Relaxed crystal structures

Cs2SnI2Br4 (I4/mmm), relaxed in r2SCAN:
{"group": "I4/mmm", "cell": {"a": 8.085, "c": 11.056}, "sites": [["Cs", "4d", 0, 0.5, 0.25], ["Sn", "2a", 0, 0, 0], ["I", "4e", 0, 0, 0.2577], ["Br", "8h", 0.2314, 0.2314, 0]]}

CsSnIO6 (P312), relaxed in r2SCAN:
{"group": "P312", "cell": {"a": 5.312, "c": 6.795}, "sites": [["Cs", "1a", 0, 0, 0], ["Sn", "1d", "1/3", "2/3", 0.5], ["I", "1f", "2/3", "1/3", 0.5], ["O", "6l", 0.3956, 0.0254, 0.3387]]}

CsSnIO6 (Imma), relaxed in r2SCAN:
{"group": "Imma", "cell": {"a": 7.361, "b": 7.21, "c": 10.481}, "sites": [["Cs", "4e", 0, 0.25, 0.6305], ["Sn", "4a", 0, 0, 0], ["I", "4c", 0.25, 0.25, 0.25], ["O", "4e", 0, 0.25, 0.9241], ["O", "4e", 0, 0.25, 0.3147], ["O", "16j", 0.2055, 0.0646, 0.1323]]}

CsSn2O3F3 (F-43m), relaxed in r2SCAN:
{"group": "F-43m", "cell": {"a": 10.654}, "sites": [["Cs", "4b", 0.5, 0.5, 0.5], ["Cs", "4d", 0.75, 0.75, 0.75], ["Sn", "16e", 0.1147, 0.1147, 0.1147], ["O", "24f", 0.2052, 0, 0], ["F", "24g", 0.0699, 0.25, 0.25]]}

CsSn2O3F3 (F222), relaxed in r2SCAN:
{"group": "F222", "cell": {"a": 11.111, "b": 10.41, "c": 10.545}, "sites": [["Cs", "4b", 0, 0, 0.5], ["Cs", "4d", 0.25, 0.25, 0.75], ["Sn", "16k", 0.1201, 0.1162, 0.1286], ["O", "8e", 0.1899, 0, 0], ["F", "8f", 0, 0.2045, 0], ["O", "8g", 0, 0, 0.2019], ["O", "8j", 0.0786, 0.25, 0.25], ["F", "8i", 0.25, 0.0418, 0.25], ["F", "8h", 0.25, 0.25, 0.0549]]}

CsNaSnO3 (Cmcm), relaxed in r2SCAN:
{"group": "Cmcm", "cell": {"a": 6.118, "b": 11.571, "c": 5.837}, "sites": [["Cs", "4c", 0, 0.7311, 0.25], ["Na", "4c", 0, 0.4216, 0.25], ["Sn", "4c", 0, 0.0541, 0.25], ["O", "4c", 0, 0.2212, 0.25], ["O", "8e", 0.2189, 0, 0]]}

CsScSnO4 (C2/m), relaxed in r2SCAN:
{"group": "C2/m", "cell": {"a": 11.045, "b": 6.36, "c": 7.989, "beta": 117.38}, "sites": [["Cs", "4i", 0.1701, 0, 0.5046], ["Sc", "2a", 0, 0, 0], ["Sc", "2b", 0, 0.5, 0], ["Sn", "4e", 0.25, 0.25, 0], ["O", "4i", 0.8809, 0, 0.1523], ["O", "4i", 0.3774, 0, 0.1464], ["O", "8j", 0.1345, 0.2494, 0.1453]]}

Cs2Sc2Sn3O10 (C2/m), relaxed in r2SCAN:
{"group": "C2/m", "cell": {"a": 14.647, "b": 3.246, "c": 10.557, "beta": 89.21}, "sites": [["Cs", "4i", 0.2526, 0, 0.1678], ["Sn", "2a", 0, 0, 0], ["Sc", "4i", 0.9986, 0.5, 0.2654], ["Sn", "4i", 0.153, 0, 0.4913], ["O", "4i", 0.0736, 0.5, 0.0805], ["O", "4i", 0.068, 0, 0.8286], ["O", "4i", 0.0693, 0, 0.3435], ["O", "4i", 0.1005, 0.5, 0.5896], ["O", "4i", 0.2278, 0.5, 0.4026]]}

Cs2Al2Sn3O10 (C2/m), relaxed in r2SCAN:
{"group": "C2/m", "cell": {"a": 14.261, "b": 3.152, "c": 10.11, "beta": 89.54}, "sites": [["Cs", "4i", 0.2502, 0, 0.1652], ["Sn", "2a", 0, 0, 0], ["Al", "4i", 0.9953, 0.5, 0.2632], ["Sn", "4i", 0.1473, 0, 0.4925], ["O", "4i", 0.0698, 0.5, 0.0968], ["O", "4i", 0.0706, 0, 0.8245], ["O", "4i", 0.059, 0, 0.3379], ["O", "4i", 0.0953, 0.5, 0.6003], ["O", "4i", 0.224, 0.5, 0.4014]]}

Cs2Rh2Sn3O10 (C2/m), relaxed in r2SCAN:
{"group": "C2/m", "cell": {"a": 14.09, "b": 3.241, "c": 10.47, "beta": 89.52}, "sites": [["Cs", "4i", 0.2491, 0, 0.1714], ["Sn", "2a", 0, 0, 0], ["Rh", "4i", 0.9963, 0.5, 0.2576], ["Sn", "4i", 0.1474, 0, 0.4916], ["O", "4i", 0.0747, 0.5, 0.0851], ["O", "4i", 0.0714, 0, 0.8281], ["O", "4i", 0.0642, 0, 0.3349], ["O", "4i", 0.0949, 0.5, 0.5908], ["O", "4i", 0.2242, 0.5, 0.4046]]}

Cs2Co2Sn3O10 (C2/m), relaxed in r2SCAN:
{"group": "C2/m", "cell": {"a": 14.06, "b": 3.159, "c": 10.139, "beta": 89.44}, "sites": [["Cs", "4i", 0.25, 0, 0.1677], ["Sn", "2a", 0, 0, 0], ["Co", "4i", 0.9951, 0.5, 0.2586], ["Sn", "4i", 0.1451, 0, 0.4919], ["O", "4i", 0.0721, 0.5, 0.0931], ["O", "4i", 0.0707, 0, 0.8225], ["O", "4i", 0.0601, 0, 0.3314], ["O", "4i", 0.0933, 0.5, 0.5986], ["O", "4i", 0.223, 0.5, 0.4025]]}

Cs2Sc2Sn3O10 (C2/m), relaxed in r2SCAN:
{"group": "C2/m", "cell": {"a": 15.023, "b": 3.249, "c": 10.438, "beta": 91.5}, "sites": [["Cs", "4i", 0.2439, 0, 0.1797], ["Sn", "2a", 0, 0, 0], ["Sn", "4i", 0.9922, 0.5, 0.2722], ["Sc", "4i", 0.1603, 0, 0.4975], ["O", "4i", 0.0657, 0.5, 0.0936], ["O", "4i", 0.0735, 0, 0.8383], ["O", "4i", 0.062, 0, 0.3387], ["O", "4i", 0.1042, 0.5, 0.6029], ["O", "4i", 0.2191, 0.5, 0.404]]}

Cs2Ga2Sn3O10 (C2/m), relaxed in r2SCAN:
{"group": "C2/m", "cell": {"a": 14.347, "b": 3.189, "c": 10.264, "beta": 89.5}, "sites": [["Cs", "4i", 0.2508, 0, 0.1664], ["Sn", "2a", 0, 0, 0], ["Ga", "4i", 0.9967, 0.5, 0.2632], ["Sn", "4i", 0.149, 0, 0.4923], ["O", "4i", 0.0724, 0.5, 0.0896], ["O", "4i", 0.0707, 0, 0.8267], ["O", "4i", 0.0626, 0, 0.3386], ["O", "4i", 0.097, 0.5, 0.5963], ["O", "4i", 0.2248, 0.5, 0.4022]]}
